Relaxed structures from a DFT study of HCl adsorbed on fluorinated α-Al2O3(0001), with 15.3 bridging F per nm²

They can include metastable forms and reference structures, such as a clean host or a free molecule. Learned potentials proposed many of the starting structures, and made any amorphous part.

A slab (Al42ClF42HO42), relaxed in r2SCAN+rVV10 with the first 28 atoms held:
128
Lattice="12.5758 0 0 -6.2879 10.891 0 0 0 23" pbc="T T F"
F 10.91 0.639 5
F 1.387 1.123 5.001
F 3.873 1.349 5.001
F 6.419 2.195 5.001
F 9.472 2.679 5
F -0.618 2.905 5
F 1.928 3.751 5
F 4.981 4.235 5
F 7.466 4.461 5
F -2.563 5.307 5
F 0.489 5.791 5
F 2.975 6.017 5
F 5.521 6.863 5
F -4.002 7.347 5
F -1.516 7.573 5
F 1.03 8.419 5.001
F 4.082 8.903 5
F 6.568 9.129 5
F -3.462 9.975 5
F -0.409 10.459 5
F 2.077 10.684 5
Al 5.391 1.038 5.824
Al 0.899 2.593 5.824
Al 8.984 4.149 5.824
Al 4.492 5.705 5.824
Al 0.001 7.261 5.824
Al -4.49 8.817 5.824
Al 3.594 10.373 5.824
Al 2.696 0.519 6.153
Al 10.78 2.075 6.153
Al 6.289 3.631 6.152
Al 1.797 5.186 6.152
Al -2.694 6.742 6.152
Al 5.391 8.299 6.152
Al 0.899 9.854 6.153
O 4.28 0.076 7.066
O 6.778 0.556 7.066
O 9.605 0.924 7.066
O -0.212 1.632 7.066
O 2.287 2.112 7.066
O 5.114 2.48 7.066
O 7.873 3.188 7.066
O 10.371 3.668 7.066
O 0.622 4.036 7.066
O 3.381 4.744 7.065
O 5.88 5.224 7.066
O 8.706 5.591 7.066
O -1.11 6.3 7.066
O 1.389 6.78 7.065
O 4.215 7.147 7.065
O 6.975 7.856 7.065
O -3.103 8.336 7.066
O -0.276 8.703 7.066
O 2.483 9.412 7.066
O 4.982 9.891 7.066
O -4.768 10.259 7.066
Al 0.001 0 7.882
Al 8.086 1.556 7.882
Al 3.595 3.112 7.88
Al -0.898 4.668 7.882
Al 7.187 6.224 7.88
Al 2.695 7.779 7.88
Al -1.796 9.335 7.882
Al 5.39 1.036 8.425
Al 0.899 2.593 8.426
Al 8.984 4.149 8.426
Al 4.493 5.705 8.424
Al 0 7.262 8.425
Al -4.49 8.817 8.425
Al 3.594 10.373 8.426
O 8.362 0.113 9.242
O 11.189 0.482 9.242
O 1.112 0.961 9.242
O 3.87 1.668 9.241
O 6.697 2.038 9.241
O 9.197 2.517 9.242
O -0.62 3.225 9.242
O 2.207 3.595 9.244
O 4.705 4.073 9.24
O 7.463 4.781 9.242
O -2.285 5.15 9.242
O 0.214 5.63 9.241
O 2.972 6.336 9.241
O 5.799 6.706 9.24
O 8.299 7.185 9.241
O -1.519 7.892 9.242
O 1.307 8.262 9.242
O 3.808 8.739 9.242
O 6.566 9.448 9.241
O -3.184 9.818 9.242
O -0.684 10.296 9.242
Al 2.695 0.517 10.164
Al 10.78 2.075 10.164
Al 6.289 3.629 10.159
Al 1.796 5.188 10.159
Al -2.693 6.742 10.164
Al 5.392 8.299 10.16
Al 0.898 9.855 10.164
Al 0 -0.001 10.478
Al 8.085 1.557 10.478
Al 3.594 3.108 10.474
Al -0.896 4.667 10.478
Al 7.19 6.225 10.475
Al 2.693 7.782 10.474
Al -1.796 9.335 10.478
F 7.055 0.402 11.31
F 9.6 1.243 11.311
F -0.485 1.468 11.311
F 2.564 1.958 11.31
F 5.108 2.802 11.311
F 7.598 3.028 11.308
F -1.925 3.513 11.311
F 0.622 4.354 11.308
F 3.119 4.585 11.311
F 6.149 5.073 11.306
F 8.702 5.908 11.309
F -1.381 6.136 11.31
F 1.672 6.622 11.311
F 4.209 7.456 11.308
F 6.698 7.69 11.31
F -2.825 8.18 11.31
F -0.28 9.021 11.31
F 2.211 9.249 11.31
F 5.257 9.733 11.308
F -4.773 10.576 11.31
F -2.282 10.805 11.31
H 4.443 5.652 12.99
Cl 4.594 5.738 14.258

A slab (Al42ClF42HO42), relaxed in r2SCAN+rVV10 with the first 28 atoms held:
128
Lattice="12.5758 0 0 -6.2879 10.891 0 0 0 23" pbc="T T F"
F 10.91 0.639 5
F 1.387 1.123 5.001
F 3.873 1.349 5.001
F 6.419 2.195 5.001
F 9.472 2.679 5
F -0.618 2.905 5
F 1.928 3.751 5
F 4.981 4.235 5
F 7.466 4.461 5
F -2.563 5.307 5
F 0.489 5.791 5
F 2.975 6.017 5
F 5.521 6.863 5
F -4.002 7.347 5
F -1.516 7.573 5
F 1.03 8.419 5.001
F 4.082 8.903 5
F 6.568 9.129 5
F -3.462 9.975 5
F -0.409 10.459 5
F 2.077 10.684 5
Al 5.391 1.038 5.824
Al 0.899 2.593 5.824
Al 8.984 4.149 5.824
Al 4.492 5.705 5.824
Al 0.001 7.261 5.824
Al -4.49 8.817 5.824
Al 3.594 10.373 5.824
Al 2.696 0.519 6.153
Al 10.78 2.075 6.152
Al 6.289 3.631 6.153
Al 1.798 5.186 6.152
Al -2.694 6.742 6.152
Al 5.39 8.298 6.152
Al 0.899 9.854 6.153
O 4.28 0.076 7.066
O 6.778 0.556 7.066
O 9.605 0.924 7.066
O -0.212 1.632 7.065
O 2.287 2.112 7.066
O 5.113 2.48 7.066
O 7.873 3.188 7.066
O 10.371 3.668 7.065
O 0.622 4.036 7.065
O 3.382 4.744 7.065
O 5.88 5.224 7.066
O 8.706 5.592 7.066
O -1.11 6.3 7.066
O 1.388 6.779 7.066
O 4.215 7.148 7.065
O 6.975 7.856 7.065
O -3.103 8.336 7.066
O -0.276 8.703 7.066
O 2.484 9.412 7.066
O 4.982 9.892 7.066
O -4.767 10.259 7.065
Al 0.002 0 7.878
Al 8.085 1.556 7.881
Al 3.594 3.112 7.881
Al -0.898 4.668 7.879
Al 7.187 6.224 7.881
Al 2.696 7.779 7.881
Al -1.795 9.335 7.882
Al 5.391 1.038 8.426
Al 0.9 2.593 8.424
Al 8.982 4.15 8.425
Al 4.493 5.705 8.425
Al 0.001 7.261 8.426
Al -4.49 8.816 8.425
Al 3.594 10.372 8.426
O 8.362 0.113 9.242
O 11.189 0.484 9.244
O 1.112 0.96 9.24
O 3.87 1.669 9.242
O 6.698 2.038 9.242
O 9.197 2.518 9.241
O -0.622 3.224 9.24
O 2.206 3.594 9.24
O 4.706 4.073 9.242
O 7.463 4.78 9.241
O -2.286 5.15 9.241
O 0.214 5.628 9.242
O 2.972 6.336 9.241
O 5.799 6.706 9.241
O 8.299 7.184 9.241
O -1.52 7.892 9.242
O 1.307 8.262 9.242
O 3.807 8.74 9.242
O 6.565 9.447 9.241
O -3.184 9.817 9.241
O -0.684 10.297 9.242
Al 2.696 0.517 10.16
Al 10.778 2.077 10.157
Al 6.289 3.63 10.164
Al 1.799 5.187 10.161
Al -2.695 6.744 10.164
Al 5.389 8.296 10.164
Al 0.899 9.854 10.164
Al 8.086 1.556 10.478
Al 3.595 3.113 10.477
Al -0.9 4.671 10.474
Al 7.187 6.223 10.477
Al 2.694 7.779 10.478
Al -1.796 9.336 10.478
Al 6.289 10.886 10.472
F 7.058 0.401 11.311
F 9.605 1.244 11.308
F -0.473 1.472 11.313
F 2.555 1.96 11.306
F 5.109 2.797 11.31
F 7.601 3.025 11.31
F -1.92 3.51 11.312
F 0.616 4.344 11.306
F 3.105 4.579 11.31
F 6.158 5.068 11.309
F 8.702 5.91 11.309
F -1.383 6.137 11.309
F 1.664 6.622 11.308
F 4.21 7.465 11.31
F 6.701 7.693 11.309
F -2.826 8.181 11.309
F -0.281 9.022 11.31
F 2.21 9.248 11.31
F 5.259 9.737 11.31
F -4.774 10.581 11.311
F -2.284 10.807 11.308
H 0.723 2.459 13.021
Cl 0.964 2.679 14.26

A slab (Al42ClF42HO42), relaxed in r2SCAN+rVV10 with the first 28 atoms held:
128
Lattice="12.5758 0 0 -6.2879 10.891 0 0 0 23" pbc="T T F"
F 10.91 0.639 5
F 1.387 1.123 5.001
F 3.873 1.349 5.001
F 6.419 2.195 5.001
F 9.472 2.679 5
F -0.618 2.905 5
F 1.928 3.751 5
F 4.981 4.235 5
F 7.466 4.461 5
F -2.563 5.307 5
F 0.489 5.791 5
F 2.975 6.017 5
F 5.521 6.863 5
F -4.002 7.347 5
F -1.516 7.573 5
F 1.03 8.419 5.001
F 4.082 8.903 5
F 6.568 9.129 5
F -3.462 9.975 5
F -0.409 10.459 5
F 2.077 10.684 5
Al 5.391 1.038 5.824
Al 0.899 2.593 5.824
Al 8.984 4.149 5.824
Al 4.492 5.705 5.824
Al 0.001 7.261 5.824
Al -4.49 8.817 5.824
Al 3.594 10.373 5.824
Al 2.696 0.519 6.153
Al 10.78 2.075 6.153
Al 6.289 3.631 6.152
Al 1.797 5.186 6.152
Al -2.694 6.742 6.152
Al 5.391 8.299 6.152
Al 0.899 9.854 6.153
O 4.28 0.076 7.066
O 6.778 0.556 7.066
O 9.605 0.924 7.066
O -0.212 1.632 7.066
O 2.287 2.112 7.066
O 5.114 2.48 7.066
O 7.873 3.188 7.066
O 10.371 3.668 7.066
O 0.622 4.036 7.066
O 3.381 4.744 7.065
O 5.88 5.224 7.066
O 8.706 5.591 7.066
O -1.11 6.3 7.066
O 1.389 6.78 7.065
O 4.215 7.147 7.065
O 6.975 7.856 7.065
O -3.103 8.336 7.066
O -0.276 8.703 7.066
O 2.483 9.412 7.066
O 4.982 9.891 7.066
O -4.768 10.259 7.066
Al 0.001 0 7.882
Al 8.085 1.556 7.882
Al 3.594 3.112 7.88
Al -0.898 4.668 7.882
Al 7.187 6.224 7.88
Al 2.695 7.779 7.88
Al -1.796 9.335 7.882
Al 5.39 1.036 8.425
Al 0.899 2.593 8.426
Al 8.984 4.149 8.426
Al 4.492 5.705 8.424
Al 0 7.262 8.425
Al -4.49 8.817 8.425
Al 3.594 10.373 8.426
O 8.362 0.113 9.242
O 11.188 0.482 9.242
O 1.112 0.961 9.242
O 3.87 1.668 9.241
O 6.697 2.038 9.241
O 9.197 2.517 9.242
O -0.621 3.225 9.242
O 2.207 3.595 9.243
O 4.706 4.073 9.24
O 7.463 4.781 9.243
O -2.285 5.15 9.242
O 0.214 5.63 9.241
O 2.972 6.336 9.24
O 5.799 6.706 9.24
O 8.299 7.185 9.241
O -1.519 7.892 9.241
O 1.307 8.262 9.241
O 3.808 8.739 9.243
O 6.566 9.448 9.241
O -3.184 9.818 9.242
O -0.684 10.296 9.242
Al 2.695 0.517 10.164
Al 10.78 2.075 10.164
Al 6.288 3.629 10.159
Al 1.796 5.188 10.159
Al -2.693 6.742 10.164
Al 5.392 8.299 10.16
Al 0.898 9.855 10.164
Al 0 -0.001 10.478
Al 8.085 1.557 10.478
Al 3.594 3.108 10.474
Al -0.896 4.667 10.478
Al 7.19 6.225 10.475
Al 2.693 7.782 10.474
Al -1.796 9.335 10.478
F 7.055 0.402 11.31
F 9.6 1.243 11.311
F -0.485 1.468 11.311
F 2.564 1.958 11.309
F 5.108 2.803 11.311
F 7.598 3.028 11.308
F -1.925 3.513 11.311
F 0.622 4.354 11.308
F 3.118 4.585 11.309
F 6.149 5.074 11.308
F 8.702 5.909 11.309
F -1.382 6.137 11.31
F 1.671 6.623 11.311
F 4.21 7.455 11.308
F 6.698 7.69 11.31
F -2.825 8.18 11.31
F -0.28 9.021 11.31
F 2.211 9.249 11.31
F 5.257 9.733 11.308
F -4.773 10.576 11.31
F -2.282 10.805 11.31
H 4.453 5.685 12.985
Cl 4.498 5.71 14.264
